Relaxed point defects in Ga2LiNaMg4Te8 (P-42m)

Each is one defect in a periodic cell, named by the atoms that it adds and removes. Nearby atoms may have rearranged, and its site needn't be the most stable one. Unless it was free, the lattice is the bulk crystal's, which may come from another functional.

Li in place of one Te atom (Ga8Li5Mg16Na4Te31, charge +1), relaxed in r2SCAN+rVV10:
64
Lattice="-13.1409 0 0 0 -13.1409 0 -6.5704 -6.5704 12.0968" pbc="T T T"
Na -3.255 -3.263 0.031
Ga -12.686 -12.632 0.183
Na -10.305 -10.292 0.462
Te -8.146 -8.148 1.385
Te -1.611 -8.055 1.373
Te -8.073 -1.61 1.409
Te -1.379 -1.37 1.421
Te -5.095 -11.654 1.55
Te -11.652 -5.082 1.527
Te -5.115 -5.121 1.482
Li -12.926 -12.954 2.921
Mg -3.287 -13.22 2.969
Mg -6.542 -9.767 2.969
Mg -9.784 -6.551 2.957
Mg -3.3 -6.547 3.007
Mg -13.215 -3.28 2.956
Mg -6.549 -3.317 3.013
Mg -13.513 -9.425 3.34
Mg -9.323 -13.57 3.491
Te -11.336 -8.304 4.514
Te -14.87 -4.838 4.547
Te -4.852 -14.869 4.558
Te -11.484 -14.847 4.606
Te -14.837 -11.481 4.588
Te -8.258 -11.319 4.56
Te -4.797 -8.308 4.584
Te -8.324 -4.816 4.581
Li -13.063 -6.514 5.947
Li -6.474 -13.042 6.003
Li -6.543 -6.549 6.025
Ga -3.308 -3.306 5.995
Ga -9.855 -9.851 6.072
Ga -16.415 -9.825 6.097
Ga -9.858 -3.321 6.103
Li -13.135 -13.139 6.235
Te -14.896 -14.9 7.448
Te -8.282 -14.8 7.379
Te -14.775 -8.259 7.407
Te -8.292 -8.27 7.447
Te -4.833 -4.836 7.448
Te -11.39 -11.388 7.504
Te -4.793 -11.383 7.536
Te -11.436 -4.852 7.518
Mg -6.563 -16.376 8.977
Mg -9.808 -13.124 9.023
Mg -13.107 -9.805 9.039
Mg -16.386 -6.569 8.988
Mg -13.224 -16.445 9.058
Mg -16.418 -13.212 9.057
Mg -6.522 -9.731 9.054
Mg -9.762 -6.517 9.065
Te -7.953 -18.167 10.517
Te -11.652 -14.632 10.466
Te -14.625 -11.639 10.482
Te -8.006 -11.616 10.513
Te -18.202 -7.92 10.534
Te -18.132 -14.749 10.647
Te -11.625 -7.999 10.551
Te -14.767 -18.142 10.665
Na -9.921 -16.535 11.936
Na -16.538 -9.891 11.916
Ga -13.174 -13.176 12.011
Ga -19.664 -13.146 12.034
Ga -13.166 -19.664 12.066

Li in place of one Te atom (Ga8Li5Mg16Na4Te31, charge +3), relaxed in r2SCAN+rVV10:
64
Lattice="-13.1409 0 0 0 -13.1409 0 -6.5704 -6.5704 12.0968" pbc="T T T"
Ga -6.646 -13.148 0.025
Ga -13.146 -6.629 0.022
Na -3.138 -3.112 0.256
Na -10.049 -10.027 0.416
Te -5.079 -11.567 1.384
Te -8.029 -8.033 1.395
Te -11.565 -5.069 1.39
Te -5.063 -5.063 1.438
Te -1.082 -1.061 1.491
Te -1.464 -8.126 1.646
Te -8.132 -1.473 1.648
Mg -3.342 -13.03 2.903
Mg -6.499 -9.76 2.928
Mg -9.771 -6.515 2.928
Mg -13.022 -3.304 2.886
Mg -3.317 -6.531 2.965
Mg -6.555 -3.343 2.969
Li -12.718 -12.678 3.32
Mg -8.985 -13.848 4.181
Mg -13.895 -9.019 4.19
Te -4.789 -14.843 4.418
Te -11.252 -8.378 4.388
Te -14.825 -4.759 4.406
Te -8.24 -11.256 4.503
Te -4.779 -8.331 4.587
Te -8.358 -4.799 4.593
Te -11.525 -14.863 4.663
Te -14.905 -11.555 4.699
Li -12.87 -6.375 5.742
Li -6.322 -12.92 5.845
Ga -3.243 -3.243 5.889
Ga -9.809 -9.821 6.045
Li -6.607 -6.615 5.959
Ga -3.371 -9.912 6.125
Ga -9.943 -3.372 6.109
Li -13.179 -13.204 6.358
Te -8.313 -14.732 7.199
Te -14.7 -8.284 7.188
Te -4.832 -4.841 7.229
Te -11.369 -11.38 7.424
Te -14.94 -14.937 7.513
Te -8.304 -8.267 7.498
Te -11.525 -4.836 7.545
Te -4.815 -11.471 7.598
Mg -6.454 -16.302 8.71
Mg -16.299 -6.468 8.711
Mg -9.829 -13.089 8.982
Mg -6.675 -9.965 8.991
Mg -13.072 -9.826 8.972
Mg -9.989 -6.628 8.988
Mg -13.278 -16.453 9.146
Mg -16.428 -13.256 9.152
Te -8.106 -18.052 10.24
Te -18.084 -8.098 10.245
Te -11.621 -14.637 10.436
Te -14.617 -11.604 10.446
Te -14.824 -18.247 10.645
Te -18.243 -14.794 10.631
Te -8.125 -11.651 10.665
Te -11.658 -8.1 10.653
Ga -6.793 -6.77 11.309
Ga -13.1 -13.105 11.955
Na -16.355 -9.791 12.036
Na -9.797 -16.346 12.051

Mg in place of one Te atom (Ga8Li4Mg17Na4Te31, charge +2), relaxed in r2SCAN+rVV10:
64
Lattice="-13.1409 0 0 0 -13.1409 0 -6.5704 -6.5704 12.0968" pbc="T T T"
Ga -12.802 -12.758 0.087
Na -10.236 -10.242 0.405
Te -8.144 -8.148 1.389
Te -1.583 -8.023 1.352
Te -8.046 -1.561 1.409
Te -1.516 -1.497 1.39
Te -5.09 -11.631 1.532
Te -11.644 -5.086 1.515
Te -5.115 -5.119 1.506
Mg -12.948 -12.959 2.794
Mg -9.785 -6.556 2.948
Mg -13.236 -3.346 2.946
Mg -3.355 -13.227 2.965
Mg -6.543 -9.765 2.966
Mg -3.257 -6.514 2.993
Mg -6.515 -3.269 2.996
Mg -13.488 -9.344 3.343
Mg -9.236 -13.55 3.537
Te -11.507 -14.785 4.515
Te -14.772 -11.491 4.501
Te -11.314 -8.275 4.543
Te -4.764 -8.294 4.538
Te -8.317 -4.784 4.526
Te -4.864 -14.847 4.605
Te -8.215 -11.291 4.609
Te -14.858 -4.843 4.59
Li -6.458 -13.017 6.047
Li -13.049 -6.51 5.965
Li -6.528 -6.528 5.972
Ga -3.296 -3.289 6.011
Ga -16.438 -9.759 6.113
Ga -9.835 -9.828 6.091
Ga -9.806 -3.353 6.11
Li -13.109 -13.11 6.212
Te -14.87 -14.868 7.427
Te -8.293 -14.783 7.363
Te -14.76 -8.256 7.405
Te -8.262 -8.226 7.431
Te -4.838 -4.833 7.435
Te -11.381 -11.365 7.506
Te -4.746 -11.364 7.532
Te -11.437 -4.815 7.501
Mg -6.543 -16.357 8.951
Mg -9.824 -13.121 9.019
Mg -6.516 -9.712 9.021
Mg -16.381 -6.543 8.97
Mg -9.761 -6.499 9.031
Mg -13.211 -16.4 9.055
Mg -16.373 -13.197 9.065
Mg -13.107 -9.807 9.052
Te -7.952 -18.146 10.516
Te -11.638 -14.622 10.49
Te -14.616 -11.621 10.515
Te -7.964 -11.627 10.451
Te -11.622 -7.96 10.513
Te -18.171 -7.937 10.548
Te -14.754 -18.128 10.627
Te -18.115 -14.744 10.616
Ga -13.153 -19.633 12.042
Na -9.899 -16.508 11.973
Ga -13.168 -13.171 12.029
Ga -19.638 -13.135 12.002
Na -16.501 -9.878 11.985
Na -9.915 -9.944 11.965

Mg in place of one Te atom (Ga8Li4Mg17Na4Te31, charge +4), relaxed in r2SCAN+rVV10:
64
Lattice="-13.1409 0 0 0 -13.1409 0 -6.5704 -6.5704 12.0968" pbc="T T T"
Na -9.986 -10.011 0.017
Ga -6.666 -6.64 0.014
Ga -13.169 -13.216 0.188
Na -9.853 -3.291 0.239
Na -3.357 -3.421 0.301
Te -5.001 -11.731 1.469
Te -1.497 -8.182 1.48
Te -11.816 -5.075 1.495
Te -8.152 -8.167 1.639
Te -8.129 -1.359 1.562
Te -11.713 -11.674 1.722
Te -1.556 -1.551 1.664
Te -5.242 -5.222 1.854
Mg -6.528 -10.092 3.004
Mg -10.093 -6.554 2.979
Mg -3.344 -13.199 3.149
Mg -13.238 -9.868 3.147
Mg -3.127 -6.753 3.079
Mg -13.222 -3.346 3.15
Mg -6.731 -3.076 3.079
Mg -9.9 -13.162 3.187
Mg -6.82 -6.814 3.726
Te -8.473 -4.774 4.511
Te -11.439 -14.961 4.649
Te -4.805 -8.459 4.57
Te -4.859 -14.944 4.745
Te -14.957 -11.432 4.667
Te -11.495 -8.254 4.71
Te -14.972 -4.865 4.721
Te -8.271 -11.442 4.756
Li -4.768 -4.73 4.782
Ga -10.309 -10.265 5.713
Li -13.203 -13.212 5.921
Ga -9.986 -16.45 6.207
Li -6.625 -13.316 6.204
Ga -16.437 -9.982 6.229
Li -13.325 -6.608 6.181
Ga -16.344 -16.351 6.346
Te -11.567 -11.531 7.513
Te -11.517 -4.928 7.545
Te -4.857 -4.873 7.512
Te -8.358 -14.98 7.58
Te -14.767 -14.768 7.583
Te -4.92 -11.513 7.557
Te -14.964 -8.34 7.58
Mg -9.89 -13.188 9.028
Mg -6.564 -16.484 9.078
Mg -13.128 -16.399 9.118
Mg -16.422 -13.158 9.124
Mg -13.231 -9.887 9.073
Mg -16.463 -6.566 9.102
Mg -10.182 -6.313 9.49
Mg -6.19 -10.16 9.561
Te -7.972 -18.357 10.566
Te -14.624 -18.214 10.563
Te -18.234 -14.667 10.575
Te -8.216 -11.649 10.617
Te -11.633 -14.628 10.67
Te -14.7 -11.623 10.698
Te -11.662 -8.259 10.681
Te -18.152 -8.041 10.735
Na -9.793 -16.518 12.024
Ga -6.654 -13.201 12.052
Ga -13.149 -6.592 12.072

Mg in place of one Te atom (Ga8Li4Mg17Na4Te31, charge +3, atomic moments summing to 0.4 μB), relaxed in r2SCAN+rVV10:
64
Lattice="-13.1409 0 0 0 -13.1409 0 -6.5704 -6.5704 12.0968" pbc="T T T"
Na -10.135 -10.133 0.42
Te -8.097 -8.102 1.41
Te -1.568 -8.042 1.381
Te -8.069 -1.535 1.444
Te -1.555 -1.54 1.403
Te -5.112 -11.602 1.508
Te -11.621 -5.112 1.493
Te -5.102 -5.102 1.517
Mg -13.017 -13.026 2.868
Mg -3.405 -13.149 2.983
Mg -6.532 -9.745 2.979
Mg -9.769 -6.547 2.959
Mg -3.244 -6.498 2.983
Mg -13.148 -3.39 2.967
Mg -6.511 -3.256 2.984
Mg -13.564 -9.239 3.508
Mg -9.162 -13.592 3.666
Te -11.512 -14.765 4.529
Te -14.759 -11.508 4.521
Te -4.741 -8.288 4.537
Te -8.31 -4.767 4.526
Te -4.85 -14.843 4.589
Te -8.198 -11.264 4.621
Te -11.286 -8.255 4.559
Te -14.843 -4.825 4.576
Li -6.537 -6.537 5.94
Li -6.433 -12.997 6.025
Li -13.02 -6.484 5.961
Ga -3.28 -3.275 6.001
Ga -9.822 -9.817 6.102
Ga -16.464 -9.745 6.143
Ga -9.785 -3.372 6.136
Li -13.102 -13.107 6.257
Te -8.282 -14.769 7.346
Te -14.876 -14.868 7.437
Te -14.747 -8.248 7.385
Te -8.25 -8.212 7.44
Te -4.843 -4.841 7.386
Te -11.364 -11.352 7.51
Te -4.734 -11.393 7.535
Te -11.457 -4.784 7.511
Mg -6.487 -16.332 8.899
Mg -16.359 -6.495 8.923
Mg -9.817 -13.116 9.011
Mg -13.098 -9.796 9.04
Mg -6.54 -9.781 8.973
Mg -9.821 -6.522 8.991
Mg -13.227 -16.379 9.083
Mg -16.36 -13.204 9.089
Te -8.006 -18.104 10.466
Te -11.631 -14.605 10.481
Te -7.956 -11.651 10.463
Te -14.595 -11.613 10.502
Te -18.118 -8.018 10.499
Te -11.646 -7.946 10.525
Te -14.77 -18.122 10.633
Te -18.11 -14.755 10.619
Na -9.973 -9.998 11.878
Ga -6.559 -6.543 11.907
Na -9.923 -16.465 11.997
Ga -19.64 -13.164 12.012
Ga -13.141 -13.144 12.026
Na -16.445 -9.913 12.035
Ga -13.183 -19.631 12.057

Ga in place of one Te atom (Ga9Li4Mg16Na4Te31, charge +1), relaxed in r2SCAN+rVV10:
64
Lattice="-13.1409 0 0 0 -13.1409 0 -6.5704 -6.5704 12.0968" pbc="T T T"
Ga -6.641 -13.126 0.028
Na -3.1 -3.155 0.193
Na -10.186 -10.203 0.45
Te -8.097 -8.119 1.434
Te -1.561 -8.04 1.448
Te -5.085 -11.658 1.546
Te -11.612 -5.057 1.513
Te -5.113 -5.04 1.482
Te -8.175 -1.489 1.555
Te -1.117 -1.205 1.597
Ga -12.037 -12.681 1.819
Mg -3.234 -13.119 3.022
Mg -6.54 -9.794 3.016
Mg -9.745 -6.51 2.98
Mg -3.365 -6.548 3.012
Mg -6.619 -3.284 3.043
Mg -13.105 -3.314 3.081
Mg -9.792 -13.277 3.368
Mg -13.523 -9.336 3.506
Te -4.797 -14.87 4.498
Te -11.287 -8.259 4.533
Te -14.891 -4.856 4.529
Te -14.826 -11.434 4.642
Te -8.272 -11.349 4.57
Te -4.815 -8.312 4.628
Te -8.26 -4.866 4.66
Te -11.432 -14.994 4.755
Li -6.501 -13.121 5.945
Li -13.083 -6.513 5.955
Ga -3.273 -3.274 5.985
Li -13.102 -13.175 6.12
Ga -16.413 -9.862 6.095
Ga -9.837 -9.866 6.061
Li -6.529 -6.578 6.095
Ga -9.834 -3.375 6.142
Te -8.285 -14.794 7.396
Te -14.761 -8.288 7.411
Te -4.802 -4.804 7.445
Te -14.876 -14.884 7.459
Te -4.81 -11.463 7.495
Te -11.398 -11.4 7.481
Te -8.308 -8.304 7.472
Te -11.47 -4.879 7.535
Mg -6.551 -16.323 8.907
Mg -16.323 -6.54 8.919
Mg -9.82 -13.117 9.026
Mg -6.563 -9.874 8.975
Mg -9.966 -6.682 9.005
Mg -13.208 -16.436 9.074
Mg -16.425 -13.228 9.073
Mg -13.12 -9.864 9.056
Te -8.205 -18.098 10.257
Te -18.202 -7.982 10.338
Te -11.645 -14.623 10.501
Te -14.669 -11.641 10.533
Te -8.046 -11.609 10.585
Te -14.753 -18.161 10.668
Te -18.163 -14.762 10.664
Te -11.668 -8.111 10.678
Ga -6.308 -19.17 11.602
Na -9.9 -16.476 12.042
Ga -13.154 -13.144 12.038
Na -16.514 -9.777 11.969
Ga -19.655 -13.131 12.06

Ga in place of one Te atom (Ga9Li4Mg16Na4Te31, charge +3), relaxed in r2SCAN+rVV10:
64
Lattice="-13.1409 0 0 0 -13.1409 0 -6.5704 -6.5704 12.0968" pbc="T T T"
Na -3.195 -3.172 0.214
Na -10.141 -10.101 0.533
Te -5.11 -11.586 1.432
Te -8.066 -8.072 1.383
Te -11.587 -5.106 1.441
Te -1.519 -8.107 1.537
Te -5.086 -5.096 1.476
Te -8.106 -1.521 1.539
Te -1.166 -1.136 1.521
Mg -6.516 -9.746 2.944
Mg -9.742 -6.524 2.939
Mg -13.049 -3.339 2.918
Mg -3.371 -13.04 2.951
Ga -12.433 -12.433 3.02
Mg -3.306 -6.54 2.995
Mg -6.547 -3.323 2.99
Mg -9.178 -13.642 3.823
Mg -13.653 -9.226 3.805
Te -14.845 -4.765 4.441
Te -4.807 -14.842 4.464
Te -11.24 -8.273 4.519
Te -11.518 -14.85 4.634
Te -8.191 -11.256 4.587
Te -4.774 -8.329 4.588
Te -8.331 -4.795 4.593
Te -14.859 -11.543 4.674
Li -13.007 -6.44 5.833
Li -6.399 -13.021 5.935
Ga -3.254 -3.243 5.919
Li -6.582 -6.603 5.971
Ga -16.477 -9.859 6.144
Ga -9.808 -9.828 6.084
Ga -9.882 -3.357 6.128
Li -13.144 -13.179 6.299
Te -8.306 -14.758 7.307
Te -14.727 -8.268 7.296
Te -4.83 -4.834 7.277
Te -14.912 -14.909 7.483
Te -11.372 -11.38 7.453
Te -8.285 -8.264 7.51
Te -11.534 -4.814 7.508
Te -4.788 -11.474 7.568
Mg -6.455 -16.308 8.773
Mg -16.303 -6.456 8.774
Mg -9.823 -13.093 9.012
Mg -6.619 -9.947 8.981
Mg -13.083 -9.818 8.999
Mg -9.985 -6.597 8.95
Mg -13.272 -16.436 9.13
Mg -16.41 -13.253 9.141
Te -8.114 -18.064 10.281
Te -18.084 -8.075 10.314
Te -11.63 -14.631 10.446
Te -14.611 -11.616 10.462
Te -8.083 -11.633 10.638
Te -11.647 -8.062 10.626
Te -14.84 -18.18 10.672
Te -18.191 -14.807 10.651
Ga -6.847 -6.807 11.344
Na -9.87 -16.399 12.038
Ga -13.117 -13.127 11.974
Na -16.405 -9.864 12.032
Ga -13.218 -19.685 12.076
Ga -19.692 -13.199 12.076

Ga in place of one Te atom (Ga9Li4Mg16Na4Te31, charge -3), relaxed in r2SCAN+rVV10:
64
Lattice="-13.1409 0 0 0 -13.1409 0 -6.5704 -6.5704 12.0968" pbc="T T T"
Ga -6.496 -6.572 0.029
Na -9.912 -3.449 0.045
Na -3.282 -9.835 0.106
Ga -6.639 -0.095 0.061
Te -11.727 -5.154 1.526
Te -1.451 -1.541 1.518
Te -11.584 -11.667 1.569
Te -5.101 -11.698 1.553
Te -8.024 -8.059 1.567
Te -4.993 -5.076 1.59
Te -8.11 -1.653 1.601
Te -1.507 -8.149 1.679
Mg -3.306 -13.222 3.022
Mg -13.056 -3.353 3.039
Mg -9.818 -13.195 3.103
Mg -13.13 -9.881 3.092
Mg -6.599 -9.93 3.128
Mg -3.265 -6.703 3.122
Mg -9.93 -6.54 3.056
Mg -6.575 -3.393 3.172
Te -14.869 -11.517 4.54
Te -11.397 -14.925 4.633
Te -8.297 -11.493 4.623
Te -11.387 -8.34 4.566
Te -14.867 -4.858 4.602
Te -4.848 -14.901 4.661
Te -4.88 -8.342 4.691
Te -8.285 -4.976 4.754
Li -13.249 -13.288 5.985
Ga -16.35 -9.924 5.999
Li -13.067 -6.626 5.979
Li -6.594 -13.109 6.125
Ga -16.418 -3.351 6.073
Ga -9.852 -3.325 6.112
Ga -9.762 -9.759 6.213
Li -6.694 -6.879 6.387
Te -11.639 -11.487 7.217
Te -14.854 -14.952 7.54
Te -4.695 -11.458 7.481
Te -14.834 -8.308 7.471
Te -11.443 -4.855 7.544
Te -4.847 -4.91 7.495
Te -8.326 -14.885 7.551
Ga -8.517 -8.472 7.817
Mg -6.132 -9.285 8.425
Mg -9.869 -12.849 8.825
Mg -13.044 -9.889 8.971
Mg -9.795 -6.6 9.038
Mg -13.047 -16.389 9.132
Mg -6.485 -16.396 9.066
Mg -16.386 -13.212 9.099
Mg -16.311 -6.506 9.062
Te -8.268 -10.715 9.568
Te -18.357 -14.465 10.506
Te -11.488 -14.522 10.535
Te -8.031 -18.159 10.61
Te -14.564 -11.654 10.564
Te -18.041 -8.01 10.616
Te -11.671 -8.042 10.584
Te -14.626 -18.13 10.671
Ga -7.207 -12.761 11.814
Na -9.754 -9.945 11.976
Ga -19.661 -19.694 12.09
Na -16.573 -16.248 12.059

Ga in place of one Te atom (Ga9Li4Mg16Na4Te31, charge +2, atomic moments summing to 0.5 μB), relaxed in r2SCAN+rVV10:
64
Lattice="-13.1409 0 0 0 -13.1409 0 -6.5704 -6.5704 12.0968" pbc="T T T"
Na -3.282 -3.295 0.04
Na -10.201 -10.206 0.468
Te -8.119 -8.129 1.388
Te -5.082 -11.601 1.51
Te -1.528 -8.079 1.45
Te -11.609 -5.09 1.486
Te -5.105 -5.131 1.505
Te -8.072 -1.53 1.494
Te -1.364 -1.349 1.496
Ga -12.639 -12.57 2.452
Mg -3.346 -13.121 3.014
Mg -6.519 -9.736 2.977
Mg -3.286 -6.564 3.015
Mg -9.749 -6.536 2.957
Mg -13.12 -3.34 2.981
Mg -6.544 -3.316 3.01
Mg -13.455 -9.402 3.48
Mg -9.257 -13.557 3.663
Te -4.844 -14.857 4.547
Te -14.864 -4.817 4.524
Te -11.497 -14.824 4.589
Te -14.848 -11.465 4.614
Te -8.206 -11.263 4.606
Te -4.803 -8.282 4.612
Te -11.278 -8.244 4.566
Te -8.318 -4.8 4.589
Li -13.071 -6.491 5.941
Li -6.448 -13.032 6.001
Li -6.561 -6.54 6.03
Ga -3.272 -3.265 5.978
Ga -16.44 -9.826 6.099
Ga -9.828 -9.825 6.095
Ga -9.896 -3.315 6.066
Li -13.121 -13.114 6.175
Te -8.308 -14.78 7.336
Te -14.873 -14.869 7.436
Te -14.758 -8.269 7.379
Te -4.819 -4.818 7.397
Te -11.382 -11.373 7.485
Te -4.776 -11.423 7.545
Te -8.28 -8.249 7.484
Te -11.477 -4.813 7.505
Mg -6.524 -16.323 8.873
Mg -16.33 -6.513 8.895
Mg -9.822 -13.116 9.006
Mg -6.58 -9.853 8.991
Mg -13.108 -9.816 9.033
Mg -9.895 -6.563 8.995
Mg -13.237 -16.417 9.072
Mg -16.4 -13.229 9.083
Te -8.064 -18.107 10.381
Te -18.117 -8.044 10.404
Te -11.641 -14.625 10.465
Te -14.62 -11.635 10.492
Te -18.143 -14.781 10.638
Te -8.027 -11.646 10.554
Te -11.647 -8.02 10.592
Te -14.781 -18.141 10.659
Ga -6.462 -6.435 11.784
Na -9.886 -16.435 12
Ga -19.65 -13.172 12.043
Ga -13.153 -13.164 12.009
Na -16.432 -9.866 12.019
Ga -13.177 -19.645 12.082

Ga in place of one Te atom (Ga9Li4Mg16Na4Te31, charge -2, atomic moments summing to 0.4 μB), relaxed in r2SCAN+rVV10:
64
Lattice="-13.1409 0 0 0 -13.1409 0 -6.5704 -6.5704 12.0968" pbc="T T T"
Ga -13.085 -13.119 0.009
Ga -6.502 -6.571 0.025
Ga -6.552 -0.06 0.02
Na -3.273 -9.833 0.101
Na -9.897 -3.412 0.107
Te -8.03 -8.082 1.539
Te -11.73 -5.151 1.544
Te -1.447 -1.55 1.501
Te -5.081 -11.678 1.572
Te -11.572 -11.649 1.553
Te -4.994 -5.077 1.577
Te -8.037 -1.59 1.567
Te -1.561 -8.129 1.727
Mg -3.299 -13.237 3.021
Mg -9.913 -6.563 3.03
Mg -9.801 -13.182 3.081
Mg -13.146 -9.889 3.063
Mg -6.615 -9.916 3.13
Mg -13.07 -3.351 3.051
Mg -6.556 -3.373 3.147
Mg -3.336 -6.692 3.181
Te -14.874 -11.509 4.527
Te -11.419 -8.336 4.545
Te -11.389 -14.915 4.613
Te -8.326 -11.463 4.646
Te -14.889 -4.847 4.611
Te -4.851 -14.89 4.67
Te -8.279 -4.969 4.706
Te -4.947 -8.342 4.772
Li -13.278 -13.31 5.96
Ga -16.336 -9.913 5.997
Li -13.092 -6.612 5.965
Li -6.591 -13.107 6.125
Ga -16.419 -3.328 6.083
Ga -9.848 -3.335 6.069
Ga -9.905 -9.825 6.16
Li -6.726 -6.737 6.424
Te -11.696 -11.51 7.247
Te -8.321 -14.9 7.509
Te -4.674 -11.456 7.469
Te -14.818 -8.301 7.462
Te -11.4 -4.891 7.518
Te -4.838 -4.877 7.53
Te -14.86 -14.946 7.567
Ga -8.539 -8.634 7.761
Mg -6.087 -9.379 8.596
Mg -9.902 -12.933 8.777
Mg -13.078 -9.884 9.006
Mg -9.718 -6.571 9.031
Mg -16.272 -6.486 9.042
Mg -13.017 -16.4 9.105
Mg -6.486 -16.355 9.073
Mg -16.405 -13.206 9.133
Te -8.255 -10.798 9.497
Te -11.49 -14.529 10.536
Te -18.426 -14.404 10.535
Te -8.01 -18.158 10.602
Te -14.588 -11.642 10.592
Te -11.58 -8.08 10.573
Te -18.007 -7.977 10.622
Te -14.583 -18.131 10.657
Ga -7.243 -12.743 11.92
Na -16.588 -16.233 11.996
Na -9.669 -10.041 11.971

Mg in place of one Na atom (Ga16Li8Mg33Na7Te64, charge +1), relaxed in r2SCAN+rVV10:
128
Lattice="0 13.1409 -12.0968 13.1409 0 -12.0968 -13.1409 0 -12.0968" pbc="T T T"
Mg 0.028 9.885 -33.231
Te 1.711 11.44 -31.637
Li 6.581 13.132 -30.18
Li -0.014 13.124 -30.149
Te 1.709 8.276 -28.849
Te -1.755 11.385 -28.757
Te 4.839 11.385 -28.771
Mg 0.022 9.831 -27.256
Mg 3.286 13.129 -27.242
Te 5.041 8.049 -25.766
Te 1.607 4.964 -25.697
Te -1.386 7.957 -25.733
Te 1.487 11.633 -25.731
Te 8.118 11.595 -25.696
Te -5.183 11.754 -25.735
Na -3.286 9.854 -24.396
Ga -6.547 6.594 -24.182
Na 3.283 9.85 -24.194
Ga -0.025 13.117 -24.185
Ga 6.595 13.116 -24.201
Ga 0.069 6.5 -24.123
Na 9.852 9.852 -23.994
Te 1.61 1.607 -22.693
Te 4.959 4.959 -22.694
Te 7.956 7.956 -22.651
Te -5.025 8.116 -22.69
Te -1.548 11.594 -22.692
Te 5.079 11.633 -22.66
Te 11.753 11.752 -22.656
Te -1.48 5.037 -22.622
Te 1.531 8.049 -22.619
Te -8.102 11.661 -22.622
Mg -3.255 0.027 -21.135
Mg 3.295 0.016 -21.062
Mg -6.561 3.287 -21.147
Mg 0.016 3.292 -21.062
Mg 6.554 3.281 -21.062
Mg 9.829 6.542 -21.132
Mg -9.854 6.58 -21.145
Mg -3.27 6.595 -21.136
Mg 3.28 6.555 -21.061
Mg -0.024 9.845 -21.136
Mg 6.541 9.829 -21.134
Mg -6.546 9.87 -21.134
Mg -3.296 13.117 -21.135
Mg 3.285 13.134 -21.146
Te 8.324 11.387 -19.65
Te -4.819 4.838 -19.618
Te -8.301 8.321 -19.614
Te -1.716 8.289 -19.56
Te 11.389 8.323 -19.648
Te -4.851 11.424 -19.561
Te 1.733 11.391 -19.616
Te -1.699 1.708 -19.538
Te 4.846 1.727 -19.516
Te 1.727 4.844 -19.517
Te 8.273 4.861 -19.537
Te 4.861 8.271 -19.537
Li -6.561 6.578 -18.188
Ga 9.855 9.854 -18.157
Li -0.009 13.131 -18.187
Li 6.589 13.122 -18.229
Ga -3.286 3.291 -18.15
Ga 3.285 3.285 -18.093
Li -0.01 6.579 -18.084
Li 6.586 6.585 -18.051
Ga -9.848 9.855 -18.148
Ga -3.283 9.857 -18.148
Ga 3.277 9.855 -18.147
Te -4.866 1.709 -16.754
Te -8.299 4.841 -16.77
Te 11.436 4.863 -16.753
Te 4.861 11.437 -16.754
Te 1.728 1.728 -16.666
Te 8.325 1.734 -16.67
Te -1.756 4.836 -16.675
Te 4.843 4.842 -16.667
Te -4.849 8.29 -16.732
Te 1.731 8.325 -16.674
Te 8.325 8.325 -16.66
Te -1.719 11.421 -16.727
Mg -3.31 0.023 -15.162
Mg -6.584 3.289 -15.228
Mg 9.881 6.549 -15.16
Mg -9.85 6.558 -15.228
Mg -3.299 6.594 -15.154
Mg -6.544 9.841 -15.154
Mg -0.025 9.869 -15.151
Mg 6.547 9.882 -15.161
Mg -3.271 13.117 -15.151
Mg -0.011 3.287 -15.145
Mg 6.58 3.285 -15.143
Mg 3.283 6.58 -15.146
Te 11.664 1.533 -13.67
Te -5.092 5.037 -13.669
Te 1.532 11.662 -13.669
Te -1.507 1.487 -13.635
Te 5.094 1.475 -13.634
Te -8.178 1.606 -13.599
Te 1.475 5.094 -13.634
Te 8.077 5.085 -13.634
Te -1.546 8.115 -13.6
Te 5.084 8.076 -13.636
Ga -13.07 0.07 -12.165
Ga -6.641 6.498 -12.164
Mg -9.857 3.283 -12.102
Na -3.289 3.282 -12.097
Na 3.283 3.283 -12.101
Na 9.857 3.285 -12.1
Ga -0.025 6.595 -12.103
Na 3.287 9.856 -12.1
Ga -6.639 0.069 -12.027
Te 1.478 1.479 -10.562
Te 8.078 1.489 -10.561
Te -1.508 5.079 -10.561
Te 5.09 5.09 -10.563
Te 1.49 8.078 -10.561
Te -5.093 1.531 -10.523
Mg -0.009 3.285 -9.048
Te -1.751 1.732 -7.517
Te 4.847 1.727 -7.525
Te 1.728 4.843 -7.526
Ga 3.287 3.285 -6.104
Li -0.016 6.588 -6.131
Ga -3.286 3.277 -6.049
Te 1.73 1.729 -4.674
Mg 3.28 0.013 -3.132
Mg 0.014 3.281 -3.133
